Relaxed point defects in Ta2Ru6B (Fm-3m)

Each is one defect in a periodic cell, named by the atoms that it adds and removes. Nearby atoms may have rearranged, and its site needn't be the most stable one. Unless it was free, the lattice is the bulk crystal's, which may come from another functional.

One interstitial H atom (BHRu6Ta2), relaxed in r2SCAN with the lattice free:
10
Lattice="3.971 0 -3.971 -3.971 -3.971 0 0 3.971 -3.971" pbc="T T T"
B 3.955 3.95 -7.925
Ru -0.016 -0.021 -5.89
Ta 1.969 1.965 -5.939
Ru -0.016 -1.957 -3.954
Ru -1.953 -0.021 -3.954
H -0.016 -0.021 -3.954
Ru 1.92 -0.021 -3.954
Ru -0.016 1.915 -3.954
Ta -2.002 -2.006 -1.968
Ru -0.016 -0.021 -2.018
